Relaxed crystal structures

Li4TaCu3P4 (P-43m), relaxed in r2SCAN+rVV10:
{"group": "P-43m", "cell": {"a": 5.678}, "sites": [["Ta", "1a", 0, 0, 0], ["Cu", "3d", 0.5, 0, 0], ["Li", "3c", 0, 0.5, 0.5], ["Li", "1b", 0.5, 0.5, 0.5], ["P", "4e", 0.2407, 0.2407, 0.2407]]}

Li3WCu3P4 (P-43m), relaxed in r2SCAN+rVV10:
{"group": "P-43m", "cell": {"a": 5.621}, "sites": [["W", "1a", 0, 0, 0], ["Cu", "3d", 0.5, 0, 0], ["Li", "3c", 0, 0.5, 0.5], ["P", "4e", 0.2365, 0.2365, 0.2365]]}

Na4Cu6ZnP16 (I-43m), relaxed in PBEsol:
{"group": "I-43m", "cell": {"a": 9.682}, "sites": [["Na", "8c", 0.1889, 0.1889, 0.1889], ["Zn", "2a", 0, 0, 0], ["Cu", "12d", 0.25, 0.5, 0], ["P", "8c", 0.3623, 0.3623, 0.3623], ["P", "24g", 0.4163, 0.4163, 0.145]]}

MgCuP (F-43m), relaxed in r2SCAN+rVV10:
{"group": "F-43m", "cell": {"a": 5.773}, "sites": [["P", "4a", 0, 0, 0], ["Cu", "4c", 0.25, 0.25, 0.25], ["Mg", "4d", 0.75, 0.75, 0.75]]}

MgCuP (P-62m), relaxed in PBEsol:
{"group": "P-62m", "cell": {"a": 6.278, "c": 3.788}, "sites": [["Mg", "3g", 0.587, 0, 0.5], ["Cu", "3f", 0.2499, 0, 0], ["P", "2c", "1/3", "2/3", 0], ["P", "1b", 0, 0, 0.5]]}

Cu6Sn4Si6P12S (I-43m), relaxed in r2SCAN+rVV10:
{"group": "I-43m", "cell": {"a": 10.232}, "sites": [["Cu", "12e", 0.2338, 0, 0], ["Si", "12d", 0.25, 0.5, 0], ["Sn", "8c", 0.2996, 0.2996, 0.2996], ["P", "24g", 0.1248, 0.1248, 0.3682], ["S", "2a", 0, 0, 0]]}

CaCu4P2 (P42/mnm), relaxed in PBEsol:
{"group": "P4_2/mnm", "cell": {"a": 7.194, "c": 3.738}, "sites": [["Ca", "2b", 0, 0, 0.5], ["Cu", "8i", 0.0839, 0.3365, 0], ["P", "4g", 0.2194, 0.7806, 0]]}

CuZnP (F-43m), relaxed in PBEsol:
{"group": "F-43m", "cell": {"a": 5.589}, "sites": [["P", "4a", 0, 0, 0], ["Cu", "4c", 0.25, 0.25, 0.25], ["Zn", "4d", 0.75, 0.75, 0.75]]}

Cu6Ge4Si6P12S (I-43m), relaxed in r2SCAN+rVV10:
{"group": "I-43m", "cell": {"a": 10.065}, "sites": [["Cu", "12e", 0.2303, 0, 0], ["Si", "12d", 0.25, 0.5, 0], ["Ge", "8c", 0.2911, 0.2911, 0.2911], ["P", "24g", 0.1266, 0.1266, 0.3632], ["S", "2a", 0, 0, 0]]}
